Relaxed structures: Fm-3m NdTe(100) on P63mc BeO(10-10)

3 cells of NdTe(100) on 5 of BeO(10-10), with [011] along [0001]; the film is strained by +0.0% and −2.6% in the plane and +0.5% along its normal. The learned potential PET-MAD placed the film on the substrate, for up to three pairs of terminations. DFT then relaxed up to 6 Å on each side of the interface, with the rest of the substrate held and the rest of the film rigid, and the same atoms of each slab alone.

The interface (70 Be, 12 Nd, 70 O and 12 Te atoms), relaxed in r2SCAN+rVV10:
164
Lattice="0 4.3662 0 -13.4435 0 0 0 0 40.32" pbc="T T F"
O -10.756 2.743 6.566
O -8.067 2.743 6.566
O -5.379 2.743 6.566
O -2.69 2.743 6.566
O -0.001 2.743 6.566
Be -10.756 4.226 6.788
Be -8.068 4.226 6.788
Be -5.379 4.226 6.788
Be -2.69 4.226 6.788
Be -0.002 4.226 6.788
Be -12.1 2.197 7.2
Be -9.411 2.197 7.2
Be -6.722 2.197 7.2
Be -4.034 2.197 7.2
Be -1.345 2.197 7.2
O -12.101 0.538 7.265
O -9.412 0.538 7.265
O -6.724 0.538 7.265
O -4.035 0.538 7.265
O -1.346 0.538 7.265
O -12.1 2.722 8.858
O -9.412 2.722 8.858
O -6.723 2.722 8.858
O -4.034 2.722 8.858
O -1.345 2.722 8.858
Be -12.099 4.351 8.889
Be -9.41 4.351 8.889
Be -6.722 4.351 8.889
Be -4.033 4.351 8.889
Be -1.344 4.351 8.889
O -10.755 0.537 9.617
O -8.066 0.537 9.617
O -5.377 0.537 9.617
O -2.689 0.537 9.617
O 0 0.537 9.617
Be -10.755 2.193 9.61
Be -8.066 2.193 9.61
Be -5.378 2.193 9.61
Be -2.689 2.193 9.61
Be 0 2.193 9.61
Be -10.755 0 11.171
Be -8.066 0 11.171
Be -5.377 0 11.171
Be -2.689 0 11.171
Be 0 0 11.171
O -10.755 2.716 11.171
O -8.066 2.716 11.171
O -5.377 2.716 11.171
O -2.689 2.716 11.171
O 0 2.716 11.171
O -12.099 0.533 11.947
O -9.41 0.533 11.947
O -6.722 0.533 11.947
O -4.033 0.533 11.947
O -1.344 0.533 11.947
Be -12.099 2.183 11.947
Be -9.41 2.183 11.947
Be -6.722 2.183 11.947
Be -4.033 2.183 11.947
Be -1.344 2.183 11.947
Be -12.099 0 13.499
Be -9.41 0 13.499
Be -6.722 0 13.499
Be -4.033 0 13.499
Be -1.344 0 13.499
O -12.099 2.716 13.499
O -9.41 2.716 13.499
O -6.722 2.716 13.499
O -4.033 2.716 13.499
O -1.344 2.716 13.499
O -10.755 0.533 14.276
O -8.066 0.533 14.276
O -5.377 0.533 14.276
O -2.689 0.533 14.276
O 0 0.533 14.276
Be -10.755 2.183 14.276
Be -8.066 2.183 14.276
Be -5.377 2.183 14.276
Be -2.689 2.183 14.276
Be 0 2.183 14.276
Be -10.755 0 15.828
Be -8.066 0 15.828
Be -5.377 0 15.828
Be -2.689 0 15.828
Be 0 0 15.828
O -10.755 2.716 15.828
O -8.066 2.716 15.828
O -5.377 2.716 15.828
O -2.689 2.716 15.828
O 0 2.716 15.828
O -12.099 0.533 16.604
O -9.41 0.533 16.604
O -6.722 0.533 16.604
O -4.033 0.533 16.604
O -1.344 0.533 16.604
Be -12.099 2.183 16.604
Be -9.41 2.183 16.604
Be -6.722 2.183 16.604
Be -4.033 2.183 16.604
Be -1.344 2.183 16.604
Be -12.105 0.004 18.158
Be -9.405 0.007 18.166
Be -6.72 0.004 18.175
Be -4.041 0.006 18.165
Be -1.338 0.005 18.158
O -12.1 2.717 18.156
O -9.409 2.718 18.161
O -6.723 2.714 18.162
O -4.032 2.717 18.161
O -1.343 2.719 18.155
O -10.764 0.533 18.91
O -8.06 0.531 18.942
O -5.38 0.536 18.945
O -2.682 0.533 18.908
O 0.001 0.535 18.94
Be -10.754 2.172 18.907
Be -8.07 2.171 18.916
Be -5.375 2.175 18.915
Be -2.688 2.172 18.908
Be 0 2.175 18.903
Be -10.749 0.008 20.486
Be -2.694 0.008 20.483
O -10.762 2.72 20.489
O -8.063 2.718 20.504
O -5.379 2.716 20.505
O -2.681 2.721 20.489
O 0 2.726 20.481
Be -8.084 0.009 20.583
Be -5.359 0.008 20.585
Be 0 0.013 20.561
Be -12.107 2.116 21.118
Be -6.722 2.085 21.073
Be -1.336 2.116 21.12
O -12.08 0.562 21.238
O -9.454 0.552 21.203
O -3.988 0.553 21.207
O -1.365 0.562 21.236
Be -9.415 2.098 21.16
Be -4.027 2.099 21.161
O -6.721 0.561 21.306
Nd -11.189 0.397 23.616
Nd -2.288 0.396 23.602
Te -8.944 2.6 23.736
Te -4.531 2.6 23.737
Te -0.017 2.586 23.75
Nd -6.737 0.412 24
Te -11.199 0.369 26.909
Te -2.273 0.369 26.903
Nd -8.906 2.551 26.879
Nd -4.569 2.551 26.88
Nd -0.013 2.553 26.929
Te -6.737 0.368 27.101
Te -8.976 2.548 30.025
Te -4.495 2.548 30.025
Te -0.013 2.548 30.025
Nd -11.218 0.364 30.233
Nd -6.736 0.364 30.233
Nd -2.255 0.364 30.233
Nd -8.975 2.552 33.128
Nd -4.494 2.552 33.128
Nd -0.013 2.552 33.128
Te -11.216 0.368 33.616
Te -6.735 0.368 33.616
Te -2.254 0.368 33.616

The strained slab of Fm-3m NdTe(100) alone (12 Nd and 12 Te atoms), relaxed in r2SCAN+rVV10:
24
Lattice="0 4.3662 0 -13.4435 0 0 0 0 24" pbc="T T F"
Te -8.966 2.569 6.845
Te -4.485 2.569 6.845
Te -0.004 2.569 6.845
Nd -11.206 0.386 7.526
Nd -6.725 0.386 7.526
Nd -2.244 0.386 7.526
Nd -8.966 2.568 10.075
Nd -4.484 2.568 10.076
Nd -0.004 2.568 10.075
Te -11.207 0.385 10.613
Te -6.725 0.385 10.613
Te -2.244 0.385 10.613
Te -8.965 2.567 13.537
Te -4.484 2.567 13.537
Te -0.003 2.567 13.537
Nd -11.207 0.384 13.745
Nd -6.726 0.384 13.745
Nd -2.245 0.384 13.745
Nd -8.965 2.571 16.64
Nd -4.484 2.571 16.64
Nd -0.003 2.571 16.64
Te -11.206 0.387 17.128
Te -6.725 0.387 17.128
Te -2.244 0.387 17.128
